Relaxed structures: P63/mmc Re(10-10) on Fm-3m HfN(100)

5 cells of Re(10-10) on 6 of HfN(100), with [0001] along [001]; the film is strained by +1.5% and −1.6% in the plane and +0.2% along its normal. The learned potential PET-MAD placed the film on the substrate, for up to three pairs of terminations. DFT then relaxed up to 6 Å on each side of the interface, with the rest of the substrate held and the rest of the film rigid, and the same atoms of each slab alone.

The interface (Hf36N36Re50), relaxed in r2SCAN+rVV10:
122
Lattice="3.192 3.192 0 -9.5759 9.5759 0 0 0 38.4" pbc="T T F"
N -3.185 3.192 7.186
N 0.007 3.192 7.186
N -6.377 6.384 7.186
N -3.185 6.384 7.186
N -9.569 9.576 7.186
N -6.377 9.576 7.186
Hf -1.591 1.596 7.387
Hf -4.783 4.788 7.387
Hf -1.591 4.788 7.387
Hf -7.975 7.98 7.387
Hf -4.783 7.98 7.387
Hf -7.975 11.172 7.387
N -1.592 1.595 9.525
Hf -3.19 3.191 9.546
Hf 0.002 3.191 9.546
N -4.784 4.787 9.525
N -1.592 4.787 9.525
Hf -6.382 6.383 9.546
Hf -3.19 6.383 9.546
N -7.976 7.979 9.525
N -4.784 7.979 9.525
Hf -9.574 9.575 9.546
Hf -6.382 9.575 9.546
N -7.976 11.171 9.525
N 0 0 11.798
Hf -1.596 1.596 11.798
Hf 1.596 1.596 11.798
N -3.192 3.192 11.798
N 0 3.192 11.798
Hf -4.788 4.788 11.798
Hf -1.596 4.788 11.798
N -6.384 6.384 11.798
N -3.192 6.384 11.798
Hf -7.98 7.98 11.798
Hf -4.788 7.98 11.798
N -6.384 9.576 11.798
N 1.596 1.599 14.03
N -1.595 4.79 14.038
N -7.979 7.982 14.04
N -4.785 7.98 14.03
Hf -6.383 9.578 14.041
Hf 0 0.003 14.068
N -1.595 1.597 14.075
Hf -3.191 3.194 14.092
Hf -0.004 3.199 14.068
N -4.788 4.79 14.074
Hf -6.382 6.385 14.068
Hf -3.186 6.381 14.068
Hf -1.594 4.791 16.332
Hf -7.977 7.984 16.344
Hf -4.805 8.003 16.316
N -6.382 9.58 16.336
Hf -7.958 11.156 16.315
Hf -1.582 1.588 16.389
N -3.19 3.195 16.401
N 0.007 3.191 16.412
Hf -4.798 4.803 16.389
N -6.387 6.393 16.358
N -3.195 6.393 16.412
N -9.568 9.575 16.358
N -4.803 8.003 18.427
N -7.958 11.159 18.427
N -1.593 4.793 18.464
N -7.977 7.984 18.537
N -1.574 1.581 18.576
Hf -3.191 3.195 18.65
N -4.804 4.811 18.576
Hf -6.402 6.409 18.646
Hf -9.552 9.559 18.646
Hf 0.035 3.164 18.911
Hf -3.221 6.42 18.912
Hf -6.38 9.581 19.116
Re -1.379 1.396 20.75
Re -4.991 5.008 20.751
Re -7.015 7.037 21.21
Re -8.925 8.947 21.21
Re -3.176 3.209 21.366
Re 1.3 1.913 21.743
Re -4.472 7.685 21.744
Re -0.628 3.848 21.857
Re -2.537 5.757 21.857
Re -6.373 9.588 21.923
Re -0.335 0.359 23.324
Re -6.027 6.051 23.323
Re -2.191 2.215 23.473
Re -4.172 4.195 23.473
Re -7.969 7.992 23.516
Re 0.33 2.887 24.196
Re -3.499 6.717 24.195
Re -5.387 8.604 24.222
Re -7.358 10.575 24.221
Re -1.584 4.802 24.275
Re -1.258 1.284 25.829
Re -3.181 3.206 25.823
Re -5.102 5.128 25.829
Re -7.009 7.034 25.81
Re -8.928 8.953 25.81
Re 1.289 1.929 26.615
Re -0.626 3.845 26.615
Re -2.541 5.76 26.615
Re -4.456 7.675 26.615
Re -6.372 9.59 26.615
Re -0.308 0.332 28.219
Re -2.223 2.248 28.219
Re -4.138 4.163 28.219
Re -6.054 6.078 28.219
Re -7.969 7.993 28.219
Re 0.33 2.887 29.028
Re -1.585 4.802 29.028
Re -3.5 6.717 29.028
Re -5.415 8.633 29.028
Re -7.331 10.548 29.028
Re -1.267 1.296 30.613
Re -3.182 3.211 30.613
Re -5.097 5.126 30.613
Re -7.012 7.041 30.613
Re -8.928 8.956 30.613
Re 1.29 1.93 31.258
Re -0.625 3.845 31.258
Re -2.54 5.76 31.258
Re -4.455 7.675 31.258
Re -6.371 9.591 31.258

The strained slab of P63/mmc Re(10-10) alone (Re50), relaxed in r2SCAN+rVV10:
50
Lattice="3.192 3.192 0 -9.5759 9.5759 0 0 0 24" pbc="T T F"
Re -1.227 1.327 6.94
Re -3.143 3.242 6.94
Re -5.058 5.157 6.94
Re -6.973 7.072 6.94
Re -8.888 8.988 6.94
Re 1.325 1.967 7.6
Re -0.59 3.882 7.6
Re -2.505 5.797 7.6
Re -4.421 7.712 7.6
Re -6.336 9.628 7.6
Re -0.271 0.37 9.186
Re -2.186 2.285 9.186
Re -4.102 4.2 9.186
Re -6.017 6.115 9.186
Re -7.932 8.031 9.186
Re 0.368 2.924 9.997
Re -1.548 4.839 9.997
Re -3.463 6.755 9.997
Re -5.378 8.67 9.997
Re -7.293 10.585 9.997
Re -1.229 1.328 11.59
Re -3.144 3.243 11.59
Re -5.059 5.158 11.59
Re -6.974 7.074 11.59
Re -8.889 8.989 11.59
Re 1.326 1.966 12.39
Re -0.59 3.881 12.39
Re -2.505 5.797 12.39
Re -4.42 7.712 12.39
Re -6.335 9.627 12.39
Re -0.272 0.369 13.995
Re -2.187 2.284 13.995
Re -4.102 4.2 13.995
Re -6.017 6.115 13.995
Re -7.932 8.03 13.995
Re 0.367 2.924 14.803
Re -1.549 4.839 14.803
Re -3.464 6.754 14.803
Re -5.379 8.669 14.803
Re -7.294 10.585 14.803
Re -1.23 1.332 16.388
Re -3.146 3.247 16.388
Re -5.061 5.163 16.388
Re -6.976 7.078 16.388
Re -8.891 8.993 16.388
Re 1.327 1.967 17.033
Re -0.588 3.882 17.033
Re -2.504 5.797 17.033
Re -4.419 7.712 17.033
Re -6.334 9.627 17.033
